Relaxed structures: FrAu2CuSe2

A uniaxial stress strained FrAu2CuSe2 along [010]. Positive strain is tensile. Indices refer to the conventional cell of the ordered crystal (C2/m). The atoms and the rest of the lattice relaxed, so that the only stress is the imposed one.

FrAu2CuSe2 (C2/m), relaxed in r2SCAN+D3(BJ)-ATM+SOC:
{"group": "C2/m", "cell": {"a": 9.2, "b": 6.442, "c": 6.293, "beta": 95.54}, "sites": [["Au", "4f", 0.25, 0.25, 0.5], ["Cu", "2d", 0, 0.5, 0.5], ["Fr", "2a", 0, 0, 0], ["Se", "4i", 0.1505, 0.5, 0.2307]]}

FrAu2CuSe2 (C2/m), -2% uniaxial strain along [010], relaxed in r2SCAN:
{"group": "C2/m", "cell": {"a": 9.303, "b": 6.426, "c": 6.499, "beta": 94.94}, "sites": [["Au", "4f", 0.25, 0.25, 0.5], ["Cu", "2d", 0, 0.5, 0.5], ["Fr", "2a", 0, 0, 0], ["Se", "4i", 0.1504, 0.5, 0.2388]]}

FrAu2CuSe2 (C2/m), -2% uniaxial strain along [010], relaxed in PBEsol:
{"group": "C2/m", "cell": {"a": 9.211, "b": 6.191, "c": 6.471, "beta": 94.25}, "sites": [["Au", "4f", 0.25, 0.25, 0.5], ["Cu", "2d", 0, 0.5, 0.5], ["Fr", "2a", 0, 0, 0], ["Se", "4i", 0.149, 0.5, 0.2328]]}

FrAu2CuSe2 (C2/m), -2% uniaxial strain along [010], relaxed in r2SCAN+D3(BJ)-ATM+SOC:
{"group": "C2/m", "cell": {"a": 9.292, "b": 6.319, "c": 6.32, "beta": 94.42}, "sites": [["Au", "4f", 0.25, 0.25, 0.5], ["Cu", "2d", 0, 0.5, 0.5], ["Fr", "2a", 0, 0, 0], ["Se", "4i", 0.1508, 0.5, 0.2299]]}

FrAu2CuSe2 (C2/m), -1% uniaxial strain along [010], relaxed in r2SCAN:
{"group": "C2/m", "cell": {"a": 9.242, "b": 6.492, "c": 6.495, "beta": 95.61}, "sites": [["Au", "4f", 0.25, 0.25, 0.5], ["Cu", "2d", 0, 0.5, 0.5], ["Fr", "2a", 0, 0, 0], ["Se", "4i", 0.1501, 0.5, 0.2394]]}

FrAu2CuSe2 (C2/m), -1% uniaxial strain along [010], relaxed in PBEsol:
{"group": "C2/m", "cell": {"a": 9.147, "b": 6.255, "c": 6.448, "beta": 95.05}, "sites": [["Au", "4f", 0.25, 0.25, 0.5], ["Cu", "2d", 0, 0.5, 0.5], ["Fr", "2a", 0, 0, 0], ["Se", "4i", 0.1482, 0.5, 0.2323]]}

FrAu2CuSe2 (C2/m), -1% uniaxial strain along [010], relaxed in r2SCAN+D3(BJ)-ATM+SOC:
{"group": "C2/m", "cell": {"a": 9.232, "b": 6.383, "c": 6.312, "beta": 95.09}, "sites": [["Au", "4f", 0.25, 0.25, 0.5], ["Cu", "2d", 0, 0.5, 0.5], ["Fr", "2a", 0, 0, 0], ["Se", "4i", 0.1505, 0.5, 0.2304]]}

FrAu2CuSe2 (C2/m), +1% uniaxial strain along [010], relaxed in r2SCAN:
{"group": "C2/m", "cell": {"a": 9.157, "b": 6.623, "c": 6.462, "beta": 96.68}, "sites": [["Au", "4f", 0.25, 0.25, 0.5], ["Cu", "2d", 0, 0.5, 0.5], ["Fr", "2a", 0, 0, 0], ["Se", "4i", 0.1502, 0.5, 0.2402]]}

FrAu2CuSe2 (C2/m), +1% uniaxial strain along [010], relaxed in PBEsol:
{"group": "C2/m", "cell": {"a": 9.061, "b": 6.381, "c": 6.414, "beta": 96.14}, "sites": [["Au", "4f", 0.25, 0.25, 0.5], ["Cu", "2d", 0, 0.5, 0.5], ["Fr", "2a", 0, 0, 0], ["Se", "4i", 0.1479, 0.5, 0.2327]]}

FrAu2CuSe2 (C2/m), +1% uniaxial strain along [010], relaxed in r2SCAN+D3(BJ)-ATM+SOC:
{"group": "C2/m", "cell": {"a": 9.165, "b": 6.512, "c": 6.27, "beta": 96.04}, "sites": [["Au", "4f", 0.25, 0.25, 0.5], ["Cu", "2d", 0, 0.5, 0.5], ["Fr", "2a", 0, 0, 0], ["Se", "4i", 0.1507, 0.5, 0.2311]]}

FrAu2CuSe2 (C2/m), +2% uniaxial strain along [010], relaxed in r2SCAN:
{"group": "C2/m", "cell": {"a": 9.103, "b": 6.688, "c": 6.46, "beta": 97.27}, "sites": [["Au", "4f", 0.25, 0.25, 0.5], ["Cu", "2d", 0, 0.5, 0.5], ["Fr", "2a", 0, 0, 0], ["Se", "4i", 0.1502, 0.5, 0.2411]]}

FrAu2CuSe2 (C2/m), +2% uniaxial strain along [010], relaxed in PBEsol:
{"group": "C2/m", "cell": {"a": 9.012, "b": 6.444, "c": 6.401, "beta": 96.73}, "sites": [["Au", "4f", 0.25, 0.25, 0.5], ["Cu", "2d", 0, 0.5, 0.5], ["Fr", "2a", 0, 0, 0], ["Se", "4i", 0.1477, 0.5, 0.233]]}

FrAu2CuSe2 (C2/m), +2% uniaxial strain along [010], relaxed in r2SCAN+D3(BJ)-ATM+SOC:
{"group": "C2/m", "cell": {"a": 9.03, "b": 6.577, "c": 6.35, "beta": 97.08}, "sites": [["Au", "4f", 0.25, 0.25, 0.5], ["Cu", "2d", 0, 0.5, 0.5], ["Fr", "2a", 0, 0, 0], ["Se", "4i", 0.1499, 0.5, 0.2338]]}

FrAu2CuSe2 (C2/m), +2% uniaxial strain along [010], other dimensions held, relaxed in r2SCAN:
{"group": "C2/m", "cell": {"a": 9.207, "b": 6.688, "c": 6.478, "beta": 96.09}, "sites": [["Au", "4f", 0.25, 0.25, 0.5], ["Cu", "2d", 0, 0.5, 0.5], ["Fr", "2a", 0, 0, 0], ["Se", "4i", 0.1526, 0.5, 0.2435]]}

FrAu2CuSe2 (C2/m), +2% uniaxial strain along [010], other dimensions held, relaxed in PBEsol:
{"group": "C2/m", "cell": {"a": 9.116, "b": 6.444, "c": 6.431, "beta": 95.49}, "sites": [["Au", "4f", 0.25, 0.25, 0.5], ["Cu", "2d", 0, 0.5, 0.5], ["Fr", "2a", 0, 0, 0], ["Se", "4i", 0.1506, 0.5, 0.2361]]}

FrAu2CuSe2 (C2/m), +2% uniaxial strain along [010], other dimensions held, relaxed in r2SCAN+D3(BJ)-ATM+SOC:
{"group": "C2/m", "cell": {"a": 9.185, "b": 6.577, "c": 6.305, "beta": 95.62}, "sites": [["Au", "4f", 0.25, 0.25, 0.5], ["Cu", "2d", 0, 0.5, 0.5], ["Fr", "2a", 0, 0, 0], ["Se", "4i", 0.1527, 0.5, 0.2346]]}
